Relaxed point defects in TaCuW3Mo3S14 (R3)

Each is one defect in a periodic cell, named by the atoms that it adds and removes. Nearby atoms may have rearranged, and its site needn't be the most stable one. Unless it was free, the lattice is the bulk crystal's, which may come from another functional.

One interstitial H atom (Cu4HMo12S56Ta4W12, atomic moments summing to 0.9 μB), loosely relaxed in r2SCAN+rVV10:
89
Lattice="0 9.7822 6.4091 8.4717 -4.8911 6.4091 8.4717 4.8911 -6.4091" pbc="T T T"
Cu 8.474 4.891 -3.66
S 9.082 1.771 -1.561
S 6.078 2.751 -1.592
S 11.517 3.843 -1.559
S 5.49 5.932 -1.564
S 10.873 6.968 -1.559
S 7.859 8.043 -1.559
S 8.48 4.887 -1.506
Ta -0.001 0.003 0.001
Mo 5.441 1.052 -0.003
Mo 13.905 1.051 -0.001
Mo 2.439 2.1 -0.003
Mo 10.917 2.104 -0.002
W 7.835 3.128 0.003
Mo 4.939 4.105 0.001
Mo 13.32 4.175 0
W 10.318 5.207 0.004
H 3.562 5.525 0.035
W 7.287 6.32 0.008
Mo 9.665 8.392 -0.003
Mo 6.667 9.44 -0.002
Mo 9.08 11.512 -0.004
S 8.482 4.885 1.539
S 6.569 -0.384 1.58
S 15.038 -0.38 1.585
S 3.628 0.714 1.557
S 12.1 0.71 1.56
S 0.631 1.842 1.585
S 9.11 1.835 1.582
S 6.077 2.747 1.593
S 14.514 2.778 1.56
S 3.045 3.825 1.57
S 11.52 3.839 1.559
S 5.541 5.876 1.606
S 13.985 5.877 1.586
S 10.8 6.96 1.583
S 7.862 8.051 1.559
S 4.86 9.17 1.584
S 10.275 10.118 1.556
S 7.279 11.176 1.556
S 9.754 13.212 1.581
Cu 8.472 -0.002 2.743
Cu 4.23 7.328 2.74
Cu 12.705 7.343 2.75
S 11.506 -1.056 4.842
S 10.836 2.118 4.834
S 4.829 4.221 4.848
S 13.304 4.215 4.844
S 1.807 5.229 4.847
S 10.276 5.239 4.848
S 7.273 6.292 4.846
S 15.746 6.288 4.85
S 9.712 8.38 4.845
S 6.641 9.41 4.846
S 15.11 9.413 4.85
S 3.626 10.494 4.849
S 12.101 10.49 4.848
S 9.072 -3.113 4.853
S 6.048 -2.11 4.853
S 8.457 0.001 4.895
S 5.472 1.042 4.853
S 7.846 3.162 4.853
S 4.233 7.337 4.899
S 12.709 7.334 4.903
S 1.236 8.381 4.851
W 7.831 -1.748 6.417
W 10.267 0.362 6.423
W 7.274 1.432 6.418
Ta 4.234 2.449 6.409
Ta 12.691 2.461 6.406
Mo 9.649 3.523 6.411
Mo 6.661 4.559 6.407
W 3.589 5.585 6.41
W 12.061 5.58 6.411
Mo 9.078 6.629 6.405
W 6.076 7.655 6.408
W 14.55 7.654 6.412
W 3.043 8.773 6.411
W 11.513 8.77 6.411
Ta 8.477 9.78 6.404
S 4.236 7.337 7.943
S 12.708 7.333 7.944
S 8.457 0.001 7.969
S 10.758 2.113 8.029
S 7.843 3.171 7.97
S 4.857 4.291 7.993
S 10.271 5.241 7.969
S 7.277 6.292 7.965
S 9.756 8.322 7.991

One interstitial H atom (Cu8HMo24S112Ta8W24, charge +1), relaxed in r2SCAN+rVV10:
177
Lattice="-8.4717 4.8911 12.8182 -8.4717 -4.8911 -12.8182 0 -9.7822 12.8182" pbc="T T T"
Cu -8.478 -4.906 -10.068
S -8.472 -4.892 -7.915
W -9.116 -6.645 -6.409
W -6.63 -4.572 -6.408
W -9.669 -3.455 -6.409
S -8.472 -4.891 -4.876
S -7.845 -7.943 -4.83
S -11.427 -3.909 -4.829
S -6.143 -2.823 -4.829
Cu -8.471 -9.784 -3.665
Cu -12.708 -2.447 -3.664
Cu -4.237 -2.445 -3.664
S -6.088 -7.688 -1.573
S -9.087 -6.621 -1.562
S -12.107 -5.563 -1.563
S -6.666 -4.544 -1.566
S -9.67 -3.486 -1.564
S -7.238 -1.398 -1.565
S -8.476 -9.785 -1.513
S -12.707 -2.448 -1.511
S -4.24 -2.444 -1.51
W -9.108 -11.54 0.001
W -6.644 -9.465 0.007
W -9.662 -8.347 0.001
Ta -12.7 -7.336 -0.003
Ta -4.222 -7.302 -0.007
Mo -7.281 -6.268 -0.006
Mo -10.274 -5.223 -0.006
W -13.349 -4.199 0
W -4.884 -4.199 -0.001
Mo -7.866 -3.153 -0.007
W -10.869 -2.123 0
W -2.398 -2.131 -0.001
W -13.907 -1.018 0.001
W -5.436 -1.007 -0.001
S -8.473 -9.785 1.539
S -12.707 -2.448 1.535
S -4.24 -2.446 1.532
S -7.853 -12.848 1.585
S -11.42 -8.799 1.583
S -6.163 -7.691 1.599
S -9.087 -6.615 1.554
S -12.078 -5.495 1.582
S -3.608 -5.492 1.588
S -6.671 -4.545 1.556
S -9.665 -3.49 1.555
S -15.665 -1.472 1.583
S -7.193 -1.457 1.582
S -10.381 -0.373 1.581
S -1.912 -0.384 1.581
Cu -12.701 -7.335 2.749
Cu -4.236 -7.334 2.743
Cu -8.474 0.005 2.748
S -6.072 -12.597 4.848
S -9.085 -11.518 4.847
S -12.109 -10.456 4.847
S -6.663 -9.446 4.846
S -9.667 -8.384 4.846
S -7.235 -6.296 4.845
S -10.306 -5.259 4.847
S -1.834 -5.259 4.846
S -13.32 -4.18 4.847
S -4.848 -4.179 4.846
S -16.345 -3.118 4.847
S -7.873 -3.118 4.846
S -10.898 -2.109 4.847
S -2.426 -2.109 4.846
S -13.903 -1.047 4.847
S -5.431 -1.047 4.846
S -11.471 1.04 4.846
S -2.999 1.04 4.845
S -12.706 -7.337 4.902
S -4.235 -7.338 4.901
S -8.472 0.001 4.901
Mo -7.279 -11.172 6.403
Mo -10.274 -10.119 6.403
W -13.351 -9.09 6.409
W -4.88 -9.091 6.408
Mo -7.863 -8.052 6.402
W -10.865 -7.017 6.409
W -2.393 -7.017 6.407
W -13.903 -5.9 6.408
W -5.432 -5.9 6.407
Ta -8.47 -4.891 6.403
Mo -11.514 -3.835 6.403
Mo -3.042 -3.835 6.403
Mo -14.509 -2.782 6.403
Mo -6.037 -2.782 6.402
W -9.115 -1.753 6.409
Mo -12.1 -0.715 6.403
Mo -3.628 -0.715 6.403
W -6.63 0.319 6.409
W -9.669 1.436 6.409
Ta -12.707 2.444 6.405
Ta -4.235 2.444 6.404
S -12.707 -7.337 7.941
S -4.235 -7.337 7.939
S -8.471 0.001 7.942
S -9.085 -11.512 7.962
S -12.081 -10.389 7.988
S -3.61 -10.388 7.988
S -6.666 -9.447 7.962
S -9.663 -8.387 7.963
S -15.662 -6.355 7.988
S -7.189 -6.354 7.988
S -10.377 -5.268 7.988
S -1.906 -5.269 7.988
S -13.32 -4.176 7.962
S -4.848 -4.176 7.961
S -7.844 -3.051 7.988
S -10.902 -2.11 7.963
S -2.431 -2.111 7.963
S -13.899 -1.05 7.964
S -5.427 -1.05 7.963
S -11.427 0.983 7.99
S -6.143 2.068 7.988
Cu -8.469 -4.891 9.154
S -13.917 -5.976 11.241
S -11.442 -3.847 11.244
S -12.106 -0.663 11.245
S -1.838 -10.156 11.256
S -10.311 -10.144 11.26
S -13.325 -9.084 11.255
S -4.849 -9.07 11.256
S -16.351 -8.023 11.255
S -7.874 -8.003 11.258
S -10.895 -7.001 11.255
S -2.421 -7.003 11.257
S -5.423 -5.936 11.254
S -8.461 -4.887 11.307
S -2.992 -3.849 11.255
S -6.061 -2.813 11.255
S -9.073 -1.73 11.252
S -6.657 0.336 11.253
S -9.668 1.395 11.256
S -7.237 3.479 11.255
Ta -8.473 -9.778 12.816
Mo -11.525 -8.722 12.815
Mo -3.042 -8.728 12.813
Mo -14.518 -7.694 12.814
Mo -6.036 -7.668 12.812
W -9.115 -6.636 12.82
Mo -12.087 -5.618 12.819
Mo -3.619 -5.606 12.813
W -6.622 -4.57 12.818
W -9.652 -3.445 12.819
Mo -7.271 -1.389 12.812
Mo -10.272 -0.344 12.812
Mo -7.863 1.725 12.812
Ta -8.477 4.879 12.816
H -13.307 -4.24 12.857
S -13.325 -9.081 14.377
S -4.849 -9.065 14.371
S -7.844 -7.937 14.399
S -10.897 -7.005 14.38
S -2.427 -7.004 14.373
S -13.914 -5.986 14.4
S -5.42 -5.939 14.374
S -8.46 -4.885 14.353
S -11.391 -3.902 14.42
S -6.135 -2.822 14.399
S -9.072 -1.723 14.375
S -6.662 0.334 14.374
S -9.664 1.391 14.371
S -6.071 -7.705 17.665
S -9.085 -6.627 17.665
S -12.109 -5.565 17.664
S -6.661 -4.555 17.664
S -9.666 -3.493 17.664
S -7.233 -1.406 17.663
Mo -7.278 -6.281 19.221
Mo -10.274 -5.228 19.22
Mo -7.863 -3.161 19.22
Ta -8.47 -0.001 19.221
S -9.084 -6.621 20.78
S -6.667 -4.557 20.781
S -9.663 -3.496 20.78

One interstitial H atom (Cu8HMo24S112Ta8W24, charge -1), loosely relaxed in r2SCAN+rVV10:
177
Lattice="-8.4717 4.8911 12.8182 -8.4717 -4.8911 -12.8182 0 -9.7822 12.8182" pbc="T T T"
Cu -8.469 -4.89 -10.077
S -8.469 -4.892 -7.921
W -9.11 -6.643 -6.407
W -6.626 -4.571 -6.412
W -9.663 -3.455 -6.41
Ta -12.701 -2.446 -6.414
S -8.465 -4.889 -4.877
S -7.836 -7.939 -4.829
S -11.42 -3.905 -4.827
S -6.138 -2.828 -4.826
Cu -8.458 -9.779 -3.667
Cu -4.23 -2.454 -3.666
Cu -12.704 -2.444 -3.665
S -6.072 -7.706 -1.593
S -9.09 -6.626 -1.577
S -12.112 -5.565 -1.57
S -6.656 -4.557 -1.595
S -9.673 -3.49 -1.584
S -7.229 -1.39 -1.584
S -8.484 -9.785 -1.522
S -12.704 -2.442 -1.514
S -4.23 -2.436 -1.52
Mo -7.858 -3.156 -0.053
W -9.117 -11.533 -0.008
W -6.64 -9.471 -0.041
W -9.669 -8.344 -0.01
Ta -4.238 -7.326 -0.017
Mo -7.273 -6.283 -0.024
Mo -10.275 -5.226 -0.02
W -13.348 -4.196 -0.008
W -4.872 -4.199 -0.02
W -10.862 -2.124 -0.011
W -2.384 -2.122 -0.019
W -13.899 -1.006 -0.005
W -5.431 -1.006 -0.012
S -8.467 -9.78 1.519
S -6.152 -7.734 1.528
S -9.08 -6.616 1.54
S -3.575 -5.484 1.523
S -6.649 -4.564 1.539
S -9.643 -3.495 1.532
S -12.7 -2.445 1.526
S -4.228 -2.444 1.516
S -7.843 -12.832 1.571
S -11.424 -8.795 1.577
S -12.076 -5.494 1.573
S -15.66 -1.461 1.572
S -7.188 -1.474 1.564
S -10.371 -0.378 1.575
S -1.903 -0.378 1.569
Cu -12.705 -7.332 2.744
Cu -8.461 -0.012 2.745
Cu -4.61 -6.892 2.871
H -5.604 -5.684 3.049
S -6.065 -12.591 4.85
S -9.078 -11.514 4.849
S -12.102 -10.454 4.846
S -13.313 -4.181 4.846
S -16.345 -3.121 4.848
S -10.887 -2.111 4.848
S -13.898 -1.046 4.842
S -11.465 1.044 4.844
S -2.995 1.037 4.847
S -6.651 -9.437 4.87
S -9.652 -8.379 4.86
S -12.698 -7.334 4.9
S -4.232 -7.339 4.945
S -7.213 -6.299 4.891
S -10.289 -5.26 4.86
S -1.841 -5.265 4.868
S -4.851 -4.2 4.888
S -7.86 -3.128 4.867
S -2.429 -2.119 4.86
S -5.427 -1.061 4.859
S -8.464 -0.004 4.901
Mo -7.276 -11.175 6.413
Mo -10.27 -10.119 6.408
W -13.345 -9.088 6.407
W -4.876 -9.088 6.447
Mo -7.859 -8.054 6.439
W -10.86 -7.016 6.417
W -2.393 -7.019 6.443
W -13.899 -5.9 6.408
Ta -16.938 -4.892 6.412
Ta -8.461 -4.895 6.434
Mo -11.508 -3.835 6.406
Mo -3.039 -3.838 6.434
Mo -14.504 -2.781 6.4
Mo -6.031 -2.785 6.435
W -9.109 -1.752 6.415
Mo -12.093 -0.714 6.4
Mo -3.623 -0.715 6.411
W -6.625 0.319 6.412
W -9.662 1.435 6.407
Ta -12.701 2.446 6.409
W -5.425 -5.906 6.467
S -12.705 -7.337 7.942
S -8.467 0.003 7.944
S -9.083 -11.515 7.968
S -12.079 -10.387 7.989
S -3.596 -10.396 8.003
S -6.666 -9.459 7.988
S -9.668 -8.391 7.979
S -4.223 -7.347 7.994
S -15.652 -6.354 7.992
S -7.195 -6.36 8.035
S -10.382 -5.268 8.001
S -1.897 -5.268 8.009
S -13.317 -4.174 7.961
S -4.839 -4.167 8.007
S -7.846 -3.046 8.009
S -10.9 -2.109 7.964
S -2.42 -2.102 7.976
S -13.893 -1.049 7.959
S -5.422 -1.04 7.977
S -11.418 0.979 7.988
S -6.138 2.07 7.988
Cu -8.481 -4.884 9.174
S -1.831 -10.139 11.247
S -16.342 -8.006 11.249
S -13.887 -5.945 11.241
S -11.473 -3.845 11.249
S -9.077 -1.75 11.237
S -12.106 -0.667 11.218
S -6.656 0.338 11.245
S -9.652 1.422 11.219
S -7.225 3.496 11.244
S -10.303 -10.142 11.253
S -13.311 -9.07 11.252
S -4.846 -9.065 11.252
S -7.873 -8.002 11.258
S -10.892 -6.992 11.261
S -2.429 -6.995 11.25
S -5.436 -5.933 11.26
S -8.478 -4.887 11.323
S -3.003 -3.85 11.251
S -6.069 -2.819 11.255
Ta -16.938 -9.779 12.805
Ta -8.466 -9.782 12.808
Mo -11.511 -8.719 12.814
Mo -3.039 -8.719 12.807
Mo -14.503 -7.671 12.802
Mo -6.036 -7.67 12.813
W -9.113 -6.643 12.827
Mo -12.089 -5.593 12.814
Mo -3.629 -5.603 12.812
W -6.635 -4.568 12.825
W -9.683 -3.458 12.822
Ta -4.235 -2.444 12.811
Mo -7.279 -1.389 12.799
Mo -10.256 -0.315 12.754
Mo -7.858 1.74 12.793
S -9.094 -1.714 14.349
S -13.317 -9.062 14.369
S -4.845 -9.07 14.366
S -7.842 -7.947 14.402
S -10.904 -6.99 14.38
S -2.428 -6.998 14.371
S -13.903 -5.931 14.356
S -5.427 -5.939 14.375
S -8.482 -4.884 14.361
S -11.469 -3.854 14.398
S -6.144 -2.815 14.396
S -6.668 0.339 14.358
S -9.658 1.396 14.35
S -6.065 -7.708 17.665
S -9.082 -6.622 17.667
S -12.109 -5.553 17.681
S -6.659 -4.551 17.664
S -9.671 -3.485 17.678
S -7.233 -1.404 17.666
Mo -7.272 -6.281 19.22
Mo -10.267 -5.226 19.231
Mo -7.858 -3.159 19.226
S -9.075 -6.625 20.782
S -6.659 -4.557 20.781
S -9.649 -3.502 20.798
